Relaxed structures from a DFT study of the aqueous cleavage of the Si-O bond of SiF3-OSO2OH (a cluster model of SiO2 in sulfuric acid) by HF with H3O⁺; 3 further explicit waters, its parts already together

They can include metastable forms and fragments. Learned potentials proposed many of the starting structures.

The reactants' complex (4 F, 11 H, 8 O, 1 S and 1 Si atoms, charge +1, singlet), relaxed in B3LYP-D4 in a continuum of water:
25
pbc="F F F"
O -2.153 0.005 -1.526
S -1.842 -1.349 -1.1
O -0.756 -1.975 -1.849
O -2.978 -2.2 -0.884
O -1.188 -1.095 0.391
Si -0.258 -2.035 1.316
F -0.197 -1.395 2.753
F -0.85 -3.494 1.442
F 1.21 -2.178 0.757
F 1.683 1.168 -1.056
O -0.666 2.064 1.739
O 1.541 -0.853 -2.4
O -0.664 2.079 -0.894
O 1.573 0.833 1.374
H 0.733 1.35 1.637
H -1.356 1.512 2.146
H 1.631 0.013 -1.806
H -1.259 1.32 -1.179
H -0.678 2.911 2.217
H 0.653 -1.29 -2.198
H 2.245 -1.48 -2.147
H -0.765 2.158 0.109
H 0.294 1.766 -1.047
H 1.708 0.965 0.35
H 2.337 1.2 1.855

The products' complex (4 F, 11 H, 8 O, 1 S and 1 Si atoms, charge +1, singlet), relaxed in B3LYP-D4 in a continuum of water:
25
pbc="F F F"
O -0.428 2.227 -2.65
S -0.551 1.639 -1.341
O -1.643 0.658 -1.218
O -0.94 2.848 -0.396
O 0.711 1.083 -0.818
Si 2.106 -0.991 -2.202
F 1.991 -1.418 -0.694
F 2.894 -2.146 -2.938
F 2.953 0.319 -2.385
F 0.702 -0.895 -2.902
O -0.075 -2.059 1.625
O -1.087 2.074 2.18
O 0.839 0.385 1.695
O -1.505 -1.773 -0.508
H -1.497 -0.781 -0.793
H -0.923 2.808 2.796
H 0.508 -0.572 1.745
H -0.614 -2.331 2.388
H 0.628 -2.727 1.543
H -1.048 2.568 0.562
H -1.945 1.697 2.443
H 0.117 0.983 2.075
H 0.869 0.626 0.711
H -1.143 -2.311 -1.236
H -0.919 -1.91 0.32

An intermediate (4 F, 11 H, 8 O, 1 S and 1 Si atoms, charge +1, singlet), relaxed in B3LYP-D4 in a continuum of water:
25
pbc="F F F"
O -1.551 0.587 0.607
S -0.517 0.456 1.678
O -1.046 -0.121 2.882
O 0.198 1.713 1.861
O 0.573 -0.498 1.061
Si 0.584 -2.007 0.285
F 1.325 -3.243 1.014
F -0.097 -2.178 -1.176
F -0.887 -2.461 1.001
F 2.032 -1.543 -0.446
O -3.177 -1.363 0.361
O -0.775 1.109 -1.85
O 1.78 0.894 -1.669
O 2.043 2.56 0.255
H 0.25 1.003 -1.851
H -1.155 0.424 -2.432
H -2.504 -2.062 0.581
H -2.654 -0.483 0.473
H -3.889 -1.402 1.031
H -1.109 0.936 -0.908
H 2.913 2.49 0.693
H 2.297 1.038 -2.48
H 2.011 -0.004 -1.336
H 2.025 1.914 -0.547
H 1.331 2.242 0.911
